Relaxed crystal structures

Co3RhSi2 (P4/nmm), relaxed in r2SCAN:
{"group": "P4/nmm", "origin": 2, "cell": {"a": 3.421, "c": 11.975}, "sites": [["Co", "2c", 0.25, 0.25, 0.0763], ["Co", "4f", 0.75, 0.25, 0.2423], ["Rh", "2c", 0.25, 0.25, 0.4236], ["Si", "2c", 0.25, 0.25, 0.6212], ["Si", "2c", 0.25, 0.25, 0.8921]]}

Co3RhSi2 (P21/m), relaxed in r2SCAN:
{"group": "P2_1/m", "cell": {"a": 5.526, "b": 3.678, "c": 6.794, "beta": 89.22}, "sites": [["Rh", "2e", 0.0267, 0.25, 0.1822], ["Co", "2e", 0.5243, 0.25, 0.3196], ["Co", "2e", 0.157, 0.25, 0.5577], ["Co", "2e", 0.6463, 0.25, 0.9404], ["Si", "2e", 0.7484, 0.25, 0.6198], ["Si", "2e", 0.2572, 0.25, 0.876]]}

Co3RhSi2 (P21/m), no spin, relaxed in r2SCAN:
{"group": "P2_1/m", "cell": {"a": 5.065, "b": 3.715, "c": 7.039, "beta": 89.59}, "sites": [["Rh", "2e", 0.0351, 0.25, 0.208], ["Co", "2e", 0.5353, 0.25, 0.2889], ["Co", "2e", 0.1751, 0.25, 0.5626], ["Co", "2e", 0.6598, 0.25, 0.9341], ["Si", "2e", 0.7046, 0.25, 0.6036], ["Si", "2e", 0.231, 0.25, 0.8875]]}

Co3RhSi2 (P-3m1), relaxed in r2SCAN:
{"group": "P-3m1", "cell": {"a": 3.935, "c": 5.104}, "sites": [["Co", "1a", 0, 0, 0], ["Rh", "1b", 0, 0, 0.5], ["Co", "2d", "1/3", "2/3", 0.1767], ["Si", "2d", "1/3", "2/3", 0.7156]]}

Co3RhSi2 (R-3m), relaxed in r2SCAN:
{"group": "R-3m", "cell": {"a": 3.895, "c": 63.543}, "sites": [["Co", "3a", 0, 0, 0], ["Si", "6c", 0, 0, 0.3473], ["Rh", "6c", 0, 0, 0.6919], ["Rh", "6c", 0, 0, 0.3861], ["Si", "6c", 0, 0, 0.731], ["Co", "6c", 0, 0, 0.078], ["Si", "6c", 0, 0, 0.4256], ["Co", "6c", 0, 0, 0.7689], ["Co", "6c", 0, 0, 0.1162], ["Co", "6c", 0, 0, 0.4624], ["Si", "6c", 0, 0, 0.8074], ["Co", "6c", 0, 0, 0.1543], ["Co", "3b", 0, 0, 0.5]]}

Co3RhSi2 (R-3m), relaxed in r2SCAN:
{"group": "R-3m", "cell": {"a": 3.91, "c": 78.391}, "sites": [["Rh", "3a", 0, 0, 0], ["Si", "6c", 0, 0, 0.3464], ["Rh", "6c", 0, 0, 0.6885], ["Rh", "6c", 0, 0, 0.3775], ["Si", "6c", 0, 0, 0.7197], ["Co", "6c", 0, 0, 0.0644], ["Si", "6c", 0, 0, 0.4092], ["Co", "6c", 0, 0, 0.7507], ["Co", "6c", 0, 0, 0.0951], ["Co", "6c", 0, 0, 0.4389], ["Si", "6c", 0, 0, 0.7821], ["Co", "6c", 0, 0, 0.1258], ["Co", "6c", 0, 0, 0.4694], ["Co", "6c", 0, 0, 0.8135], ["Si", "6c", 0, 0, 0.1557], ["Co", "3b", 0, 0, 0.5]]}

Co3RhSi2 (P-62m), relaxed in r2SCAN:
{"group": "P-62m", "cell": {"a": 5.814, "c": 7.109}, "sites": [["Rh", "3f", 0.5897, 0, 0], ["Co", "3g", 0.5913, 0, 0.5], ["Co", "6i", 0.2486, 0, 0.2572], ["Si", "4h", "1/3", "2/3", 0.2595], ["Si", "1a", 0, 0, 0], ["Si", "1b", 0, 0, 0.5]]}

Co3RhSi2 (Pmn21), relaxed in r2SCAN:
{"group": "Pmn2_1", "cell": {"a": 3.658, "b": 5.612, "c": 6.759}, "sites": [["Rh", "2a", 0, 0.7781, 0.182], ["Co", "2a", 0, 0.2696, 0.3297], ["Co", "2a", 0, 0.8965, 0.5672], ["Co", "2a", 0, 0.3992, 0.9484], ["Si", "2a", 0, 0.5063, 0.6282], ["Si", "2a", 0, 0.0063, 0.8827]]}

Co3RhSi2 (R-3m), relaxed in r2SCAN:
{"group": "R-3m", "cell": {"a": 3.914, "c": 171.667}, "sites": [["Rh", "3a", 0, 0, 0], ["Si", "6c", 0, 0, 0.6727], ["Rh", "6c", 0, 0, 0.3432], ["Rh", "6c", 0, 0, 0.6868], ["Si", "6c", 0, 0, 0.3572], ["Rh", "6c", 0, 0, 0.03], ["Si", "6c", 0, 0, 0.7026], ["Rh", "6c", 0, 0, 0.3733], ["Rh", "6c", 0, 0, 0.7168], ["Si", "6c", 0, 0, 0.3875], ["Co", "6c", 0, 0, 0.0593], ["Si", "6c", 0, 0, 0.7313], ["Co", "6c", 0, 0, 0.4017], ["Co", "6c", 0, 0, 0.0734], ["Co", "6c", 0, 0, 0.7448], ["Si", "6c", 0, 0, 0.416], ["Co", "6c", 0, 0, 0.0874], ["Co", "6c", 0, 0, 0.7587], ["Co", "6c", 0, 0, 0.4303], ["Si", "6c", 0, 0, 0.101], ["Co", "6c", 0, 0, 0.7727], ["Si", "6c", 0, 0, 0.4444], ["Co", "6c", 0, 0, 0.1151], ["Co", "6c", 0, 0, 0.7867], ["Co", "6c", 0, 0, 0.4581], ["Si", "6c", 0, 0, 0.1294], ["Co", "6c", 0, 0, 0.8006], ["Co", "6c", 0, 0, 0.472], ["Co", "6c", 0, 0, 0.1437], ["Si", "6c", 0, 0, 0.8143], ["Co", "6c", 0, 0, 0.486], ["Si", "6c", 0, 0, 0.1579], ["Co", "6c", 0, 0, 0.8283], ["Co", "3b", 0, 0, 0.5]]}

Co3RhSi2 (R-3m), relaxed in r2SCAN:
{"group": "R-3m", "cell": {"a": 3.893, "c": 48.673}, "sites": [["Rh", "3a", 0, 0, 0], ["Si", "6c", 0, 0, 0.3549], ["Rh", "6c", 0, 0, 0.7019], ["Co", "6c", 0, 0, 0.4025], ["Si", "6c", 0, 0, 0.7508], ["Co", "6c", 0, 0, 0.1007], ["Co", "6c", 0, 0, 0.4502], ["Co", "6c", 0, 0, 0.8016], ["Si", "6c", 0, 0, 0.1487], ["Co", "3b", 0, 0, 0.5]]}

Co3RhSi2 (P21/m), relaxed in r2SCAN:
{"group": "P2_1/m", "cell": {"a": 4.91, "b": 3.747, "c": 7.328, "beta": 89.8}, "sites": [["Co", "2e", 0.0346, 0.25, 0.2088], ["Co", "2e", 0.5321, 0.25, 0.2609], ["Rh", "2e", 0.1942, 0.25, 0.5605], ["Co", "2e", 0.6737, 0.25, 0.9429], ["Si", "2e", 0.707, 0.25, 0.6307], ["Si", "2e", 0.2027, 0.25, 0.8999]]}

Co3RhSi2 (P21/m), relaxed in r2SCAN:
{"group": "P2_1/m", "cell": {"a": 5.009, "b": 3.774, "c": 14.254, "beta": 89.92}, "sites": [["Rh", "2e", 0.1743, 0.25, 0.0353], ["Rh", "2e", 0.5235, 0.25, 0.8815], ["Si", "2e", 0.7106, 0.25, 0.0608], ["Co", "2e", 0.0282, 0.25, 0.8447], ["Co", "2e", 0.6755, 0.25, 0.2285], ["Si", "2e", 0.2038, 0.25, 0.2102], ["Co", "2e", 0.1713, 0.25, 0.5304], ["Co", "2e", 0.5313, 0.25, 0.395], ["Si", "2e", 0.7112, 0.25, 0.5498], ["Co", "2e", 0.0293, 0.25, 0.3648], ["Co", "2e", 0.6727, 0.25, 0.7101], ["Si", "2e", 0.2103, 0.25, 0.6902]]}

Co3RhSi2 (P21/m), no spin, relaxed in r2SCAN:
{"group": "P2_1/m", "cell": {"a": 4.944, "b": 3.717, "c": 14.422, "beta": 89.62}, "sites": [["Rh", "2e", 0.1835, 0.25, 0.0347], ["Rh", "2e", 0.5229, 0.25, 0.8791], ["Si", "2e", 0.721, 0.25, 0.0662], ["Co", "2e", 0.0279, 0.25, 0.8425], ["Co", "2e", 0.6808, 0.25, 0.2305], ["Si", "2e", 0.2034, 0.25, 0.2104], ["Co", "2e", 0.1699, 0.25, 0.5311], ["Co", "2e", 0.5394, 0.25, 0.3972], ["Si", "2e", 0.705, 0.25, 0.5501], ["Co", "2e", 0.0403, 0.25, 0.3644], ["Co", "2e", 0.6673, 0.25, 0.7074], ["Si", "2e", 0.2013, 0.25, 0.6885]]}

Co3RhSi2 (Pmn21), relaxed in r2SCAN:
{"group": "Pmn2_1", "cell": {"a": 3.792, "b": 4.97, "c": 7.179}, "sites": [["Co", "2a", 0, 0.7739, 0.215], ["Co", "2a", 0, 0.2941, 0.2796], ["Rh", "2a", 0, 0.9249, 0.5599], ["Co", "2a", 0, 0.4242, 0.9333], ["Si", "2a", 0, 0.4495, 0.6031], ["Si", "2a", 0, 0.9403, 0.8918]]}

Co3RhSi2 (P4/mmm), relaxed in r2SCAN:
{"group": "P4/mmm", "cell": {"a": 2.817, "c": 8.614}, "sites": [["Rh", "1a", 0, 0, 0], ["Si", "2h", 0.5, 0.5, 0.1864], ["Co", "2g", 0, 0, 0.3239], ["Co", "1d", 0.5, 0.5, 0.5]]}

Co3RhSi2 (Pmn21), relaxed in r2SCAN:
{"group": "Pmn2_1", "cell": {"a": 3.728, "b": 10.468, "c": 6.93}, "sites": [["Co", "2a", 0, 0.0211, 0], ["Co", "2a", 0, 0.1051, 0.3404], ["Co", "2a", 0, 0.2745, 0.6354], ["Co", "2a", 0, 0.5645, 0.0135], ["Co", "2a", 0, 0.8191, 0.6413], ["Co", "2a", 0, 0.8633, 0.2915], ["Rh", "2a", 0, 0.3582, 0.2562], ["Rh", "2a", 0, 0.6141, 0.3986], ["Si", "2a", 0, 0.0358, 0.6681], ["Si", "2a", 0, 0.2366, 0.9589], ["Si", "2a", 0, 0.4905, 0.6977], ["Si", "2a", 0, 0.7812, 0.9682]]}
